Relaxed structures from a DFT study of Ru at the Σ11 (113)[1-10] symmetric tilt grain boundary in fcc Cu

They can include metastable forms and reference structures, such as a clean host or a free molecule. Learned potentials proposed many of the starting structures, and made any amorphous part.

A bicrystal and its third vector (Cu175Ru), relaxed in r2SCAN:
176
Lattice="5.0567 -8.3857 0.0003 5.0567 8.3857 0.0003 0.0013 0 24.0147" pbc="T T T"
Cu 5.698 -6.269 0
Cu 1.906 -2.077 0
Cu 4.433 -2.079 0
Cu 6.961 -2.079 0
Cu 3.168 2.116 0
Cu 5.697 2.116 0
Cu 8.226 2.116 0
Cu 4.432 6.308 0
Cu 3.169 -3.997 1.195
Cu 5.697 -3.996 1.196
Cu 1.904 0.197 1.195
Cu 4.432 0.197 1.194
Cu 6.963 0.197 1.194
Cu 9.49 0.197 1.195
Cu 3.168 4.389 1.195
Cu 5.697 4.39 1.196
Cu 4.435 -5.914 2.202
Cu 3.171 -1.72 2.203
Cu 5.698 -1.72 2.203
Cu 8.226 -1.72 2.203
Cu 1.906 2.472 2.203
Cu 4.434 2.472 2.204
Cu 6.963 2.472 2.204
Cu 5.698 6.665 2.201
Cu 4.436 -3.623 3.327
Cu 6.963 -3.623 3.327
Cu 0.643 0.57 3.325
Cu 3.171 0.57 3.328
Cu 5.7 0.569 3.322
Cu 8.228 0.569 3.328
Cu 4.434 4.762 3.326
Cu 6.965 4.762 3.326
Cu 5.701 -5.536 4.373
Cu 1.909 -1.343 4.369
Cu 4.438 -1.342 4.373
Cu 6.964 -1.342 4.373
Cu 3.171 2.851 4.374
Cu 5.701 2.852 4.371
Cu 8.232 2.851 4.374
Cu 4.436 7.043 4.369
Cu 3.176 -3.243 5.471
Cu 5.702 -3.244 5.473
Cu 1.91 0.947 5.47
Cu 9.496 0.947 5.47
Cu 4.442 0.95 5.466
Cu 6.964 0.95 5.467
Cu 3.173 5.143 5.471
Cu 5.703 5.143 5.468
Cu 4.44 -5.151 6.532
Cu 6.969 -5.15 6.532
Cu 0.647 -0.962 6.524
Cu 3.178 -0.96 6.527
Cu 5.704 -0.959 6.531
Cu 8.23 -0.96 6.528
Cu 4.441 3.234 6.526
Cu 6.968 3.234 6.527
Cu 5.706 -7.052 7.619
Cu 1.914 -2.862 7.624
Cu 4.444 -2.861 7.633
Cu 6.969 -2.86 7.633
Cu 3.181 1.333 7.62
Cu 5.705 1.33 7.627
Cu 8.23 1.333 7.622
Cu 4.441 5.524 7.625
Cu 3.175 -4.769 8.675
Cu 5.707 -4.773 8.682
Cu 1.915 -0.582 8.666
Cu 4.442 -0.578 8.677
Cu 6.971 -0.577 8.678
Cu 9.499 -0.581 8.667
Cu 3.182 3.616 8.675
Cu 5.707 3.61 8.671
Cu 4.437 -6.683 9.779
Cu 3.179 -2.476 9.801
Cu 5.709 -2.482 9.804
Cu 8.239 -2.476 9.802
Cu 1.923 1.702 9.778
Cu 4.447 1.712 9.8
Cu 6.97 1.713 9.8
Cu 5.709 5.897 9.789
Cu 4.436 -4.397 10.808
Cu 6.982 -4.398 10.808
Cu 0.651 -0.239 10.798
Cu 3.176 -0.197 10.811
Cu 5.707 -0.205 10.812
Cu 8.239 -0.197 10.812
Cu 4.452 3.993 10.808
Cu 6.966 3.994 10.808
Ru 5.713 -6.36 12.008
Cu 1.921 -2.127 12.007
Cu 4.444 -2.113 12.007
Cu 6.981 -2.113 12.008
Cu 3.214 2.087 12.007
Cu 5.714 2.074 12.008
Cu 8.214 2.089 12.008
Cu 4.447 6.258 12.007
Cu 4.441 -4.397 13.207
Cu 6.987 -4.399 13.207
Cu 0.658 -0.24 13.216
Cu 3.183 -0.197 13.203
Cu 5.715 -0.206 13.203
Cu 8.246 -0.197 13.204
Cu 4.456 3.993 13.207
Cu 6.971 3.994 13.207
Cu 4.441 -6.682 14.236
Cu 3.182 -2.476 14.213
Cu 5.713 -2.483 14.211
Cu 8.242 -2.476 14.213
Cu 1.927 1.702 14.236
Cu 4.451 1.712 14.215
Cu 6.974 1.712 14.215
Cu 5.712 5.897 14.226
Cu 3.179 -4.769 15.339
Cu 5.711 -4.773 15.333
Cu 1.92 -0.582 15.348
Cu 4.448 -0.578 15.337
Cu 6.976 -0.577 15.338
Cu 9.503 -0.582 15.348
Cu 3.186 3.616 15.34
Cu 5.711 3.61 15.344
Cu 5.71 -7.052 16.396
Cu 1.918 -2.862 16.39
Cu 4.447 -2.861 16.382
Cu 6.972 -2.861 16.382
Cu 3.185 1.332 16.394
Cu 5.71 1.33 16.387
Cu 8.234 1.333 16.393
Cu 4.444 5.523 16.39
Cu 4.444 -5.151 17.483
Cu 6.972 -5.151 17.484
Cu 0.652 -0.962 17.49
Cu 3.183 -0.96 17.487
Cu 5.708 -0.96 17.485
Cu 8.234 -0.96 17.487
Cu 4.445 3.234 17.489
Cu 6.972 3.234 17.488
Cu 3.179 -3.242 18.543
Cu 5.706 -3.244 18.542
Cu 1.913 0.947 18.545
Cu 9.499 0.947 18.545
Cu 4.445 0.95 18.548
Cu 6.968 0.95 18.548
Cu 3.176 5.143 18.543
Cu 5.707 5.142 18.546
Cu 5.704 -5.536 19.641
Cu 1.912 -1.343 19.645
Cu 4.442 -1.342 19.642
Cu 6.968 -1.342 19.642
Cu 3.174 2.85 19.641
Cu 5.705 2.852 19.644
Cu 8.235 2.851 19.641
Cu 4.44 7.042 19.645
Cu 4.439 -3.623 20.688
Cu 6.966 -3.623 20.688
Cu 0.646 0.569 20.69
Cu 3.174 0.569 20.687
Cu 5.703 0.569 20.693
Cu 8.231 0.569 20.687
Cu 4.437 4.762 20.689
Cu 6.968 4.762 20.689
Cu 4.437 -5.914 21.812
Cu 3.174 -1.72 21.812
Cu 5.701 -1.72 21.812
Cu 8.229 -1.72 21.812
Cu 1.908 2.472 21.812
Cu 4.437 2.472 21.81
Cu 6.966 2.472 21.81
Cu 5.701 6.665 21.814
Cu 3.172 -3.997 22.819
Cu 5.7 -3.996 22.819
Cu 1.907 0.197 22.82
Cu 4.434 0.197 22.821
Cu 6.965 0.197 22.821
Cu 9.492 0.197 22.82
Cu 3.171 4.389 22.819
Cu 5.7 4.39 22.819

A bicrystal and its third vector (Cu65Ru), relaxed in r2SCAN:
66
Lattice="3.7926 -4.1928 -0.0002 3.7926 4.1928 -0.0001 -0.001 0.0001 24.0952" pbc="T T T"
Cu 1.903 -2.073 0.001
Cu 4.431 -2.074 0.001
Cu 3.167 2.12 0.001
Cu 1.9 0.201 1.197
Cu 4.43 0.201 1.195
Cu 6.96 0.201 1.197
Cu 3.166 -1.715 2.208
Cu 5.695 -1.715 2.208
Cu 4.431 2.475 2.214
Cu 0.638 0.572 3.336
Cu 3.164 0.573 3.331
Cu 5.696 0.573 3.331
Cu 1.905 -1.338 4.388
Cu 4.43 -1.34 4.382
Cu 3.163 2.855 4.387
Cu 3.165 -3.239 5.485
Cu 1.903 0.954 5.485
Cu 4.43 0.95 5.476
Cu 4.43 3.234 6.542
Cu 3.169 -0.956 6.552
Cu 5.692 -0.956 6.551
Cu 4.43 -2.863 7.641
Cu 3.168 1.334 7.645
Cu 5.692 1.334 7.645
Cu 1.901 -0.578 8.696
Cu 4.43 -0.577 8.708
Cu 6.959 -0.578 8.696
Cu 3.158 -2.482 9.813
Cu 1.91 1.711 9.813
Cu 4.43 1.709 9.823
Cu 0.638 -0.221 10.834
Cu 3.158 -0.191 10.848
Cu 5.703 -0.191 10.847
Ru 4.43 -2.151 12.048
Cu 3.185 2.094 12.048
Cu 5.675 2.094 12.048
Cu 3.158 -0.191 13.249
Cu 5.703 -0.191 13.248
Cu 0.638 -0.221 13.262
Cu 3.158 -2.482 14.284
Cu 1.91 1.711 14.283
Cu 4.43 1.709 14.273
Cu 1.901 -0.578 15.4
Cu 4.43 -0.577 15.388
Cu 6.959 -0.578 15.4
Cu 4.43 -2.863 16.455
Cu 3.168 1.334 16.451
Cu 5.692 1.334 16.451
Cu 3.168 -0.956 17.545
Cu 5.692 -0.956 17.545
Cu 4.43 3.234 17.554
Cu 3.164 -3.239 18.611
Cu 1.903 0.954 18.611
Cu 4.43 0.95 18.62
Cu 1.905 -1.338 19.709
Cu 4.43 -1.34 19.714
Cu 3.163 2.855 19.709
Cu 0.638 0.572 20.76
Cu 3.164 0.573 20.765
Cu 5.696 0.573 20.765
Cu 3.166 -1.715 21.889
Cu 5.694 -1.715 21.888
Cu 4.43 2.476 21.882
Cu 1.901 0.201 22.9
Cu 4.43 0.201 22.902
Cu 6.96 0.201 22.9

A bicrystal and its third vector (Cu43Ru), relaxed in r2SCAN:
{"group": "Pm", "cell": {"a": 4.379, "b": 24.07, "c": 5.057, "beta": 106.78}, "sites": [["Cu", "1a", 0.5016, 0, 0.2528], ["Cu", "1a", 0.5019, 0, 0.7533], ["Cu", "1b", 0.5081, 0.5, 0.7502], ["Cu", "2c", 0.0444, 0.0496, 0.3887], ["Cu", "2c", 0.0446, 0.0497, 0.8885], ["Cu", "2c", 0.1345, 0.1381, 0.1611], ["Cu", "2c", 0.1347, 0.1382, 0.6608], ["Cu", "2c", 0.2269, 0.2271, 0.9342], ["Cu", "2c", 0.2272, 0.2272, 0.4334], ["Cu", "2c", 0.319, 0.3165, 0.7065], ["Cu", "2c", 0.3192, 0.3168, 0.2067], ["Cu", "2c", 0.4066, 0.4066, 0.9772], ["Cu", "2c", 0.4122, 0.4068, 0.4802], ["Cu", "2c", 0.5876, 0.0915, 0.5242], ["Cu", "2c", 0.5879, 0.0916, 0.0244], ["Cu", "2c", 0.6794, 0.1817, 0.7969], ["Cu", "2c", 0.6799, 0.1817, 0.297], ["Cu", "2c", 0.7723, 0.2713, 0.0701], ["Cu", "2c", 0.7724, 0.2713, 0.5698], ["Cu", "2c", 0.8631, 0.3605, 0.8418], ["Cu", "2c", 0.8644, 0.3607, 0.343], ["Cu", "2c", 0.9482, 0.4494, 0.1139], ["Cu", "2c", 0.9587, 0.4501, 0.6156], ["Ru", "1b", 0.4856, 0.5, 0.2445]]}
